Relaxed structures: amorphous Ta56Hf44 oxide

A learned potential made each cell by melting and quenching, and DFT then relaxed it at 0 K.

A cell of the glass, with its volume free (Hf13O71Ta18), relaxed in r2SCAN+rVV10:
102
Lattice="10.9408 0 0 0 10.9408 0 0 0 10.9408" pbc="T T T"
O 4.624 4.378 0.117
O 8.657 5.832 0.134
O 7.169 2.743 0.419
Hf 6.944 10.237 0.393
Ta 0.402 10.648 0.53
Hf 5.176 2.571 0.745
O 2.301 10.56 0.771
O 5.242 0.346 0.922
Ta 0.44 3.714 0.904
Hf 3.302 5.725 1.017
O 1.931 7.343 0.991
O 9.477 3.244 1.06
O 10.628 8.88 1.252
O 0.268 5.385 1.692
O 7.894 0.491 1.829
O 4.882 6.416 1.911
Ta 0.254 7.375 2.129
O 6.678 9.11 2.086
Ta 3.701 10.799 2.066
O 0.042 0.328 2.246
Hf 8.078 2.523 2.321
O 1.116 2.688 2.3
O 4.012 1.999 2.401
O 6.145 3.157 2.529
O 3.896 9.045 2.538
O 9.442 6.816 2.693
O 2.611 5.025 2.817
Hf 5.402 7.789 3.105
O 2.438 0.372 3.436
O 9.139 9.393 3.433
O 8.324 4.19 3.454
O 5.238 0.082 3.615
Hf 7.436 10.401 3.602
Ta 0.875 1.385 3.717
O 0.581 8.146 3.867
O 9.848 2.031 3.963
Ta 5.224 2.117 3.955
O 6.976 6.854 4.044
Ta 8.643 5.855 4.097
O 7.216 1.556 4.185
Ta 2.717 4.396 4.532
O 4.488 3.833 4.62
O 1.652 2.824 4.832
O 6.389 9.223 4.949
Ta 10.22 9.177 4.912
O 4.62 7.292 4.955
O 0.5 10.865 5.124
O 10.139 5.513 5.197
O 8.757 10.733 5.418
O 4.4 1.426 5.494
Ta 8.966 1.635 5.62
O 2.452 5.847 5.613
O 9.17 7.756 5.644
O 3.042 9.368 5.644
Hf 4.798 10.414 5.703
O 7.773 5.675 6.088
Hf 6.389 7.263 6.052
O 7.547 2.468 6.597
Hf 3.372 7.408 6.654
O 10.896 9.107 6.899
Hf 1.69 10.253 6.873
O 10.154 1.932 6.972
Ta 9.483 6.119 6.984
O 6.113 0.213 7.166
O 5.103 8.863 7.151
O 4.983 6.262 7.328
O 10.857 4.988 7.464
O 3.055 0.556 7.576
O 4.985 2.422 7.786
O 7.266 7.851 7.849
O 8.458 10.188 7.934
O 2.17 6.46 8.056
O 2.46 8.79 8.104
Ta 6.754 1.954 8.232
O 0.36 0.131 8.269
Ta 6.532 9.608 8.345
O 1.346 2.607 8.436
O 9.708 7.561 8.441
O 3.305 4.168 8.467
Ta 3.287 2.176 8.56
O 8.499 5.38 8.566
Ta 9.995 9.507 8.686
Hf 1.312 4.734 8.839
O 8.684 2.271 9.034
Ta 10.562 1.762 9.053
O 6.537 3.741 9.134
Hf 4.998 5.247 9.131
O 6.824 0.504 9.544
Ta 8.1 6.974 9.722
Ta 1.943 7.616 9.681
O 10.545 3.754 9.863
O 0.606 6.378 9.902
O 6.332 6.49 9.931
O 0.674 9.142 9.97
O 5.706 9.255 9.965
O 9.825 0.059 10.149
O 3.624 6.648 10.106
Hf 8.434 3.964 10.242
O 8.313 8.88 10.212
O 3.795 1.85 10.271
O 0.606 1.613 10.81
O 1.982 4.303 10.866
